Relaxed structures from a DFT study of gaseous Fe(CO)3; name: tricarbonyliron

They can include metastable forms and fragments. An ion may have rearranged or come apart. Learned potentials proposed many of the starting structures.

The neutral form of Fe(CO)3 (3 C, 1 Fe and 3 O atoms, triplet), relaxed in ωB97X-D3(BJ):
7
pbc="F F F"
Fe -0.215 -0.145 0.343
C -0.228 -1.978 0.016
O -0.201 -3.085 -0.242
C -0.571 1.44 1.252
O -0.755 2.443 1.757
C 0.698 0.47 -1.107
O 1.271 0.855 -2.018

The cation of Fe(CO)3 (3 C, 1 Fe and 3 O atoms, charge +1, quartet), relaxed in ωB97X-D3(BJ):
7
pbc="F F F"
Fe 0.106 0.465 0.014
C -0.425 -1.558 0.064
O -0.709 -2.639 0.09
C -0.725 1.301 1.62
O -1.194 1.765 2.524
C 1.177 0.368 -1.683
O 1.77 0.297 -2.629

The anion of Fe(CO)3 (3 C, 1 Fe and 3 O atoms, charge -1, doublet), relaxed in ωB97X-D3(BJ):
7
pbc="F F F"
Fe 0.002 0.002 -0.001
C -0.329 -1.733 0.221
O -0.547 -2.869 0.366
C -0.558 1.172 1.218
O -0.927 1.937 2.017
C 0.889 0.563 -1.439
O 1.469 0.929 -2.382
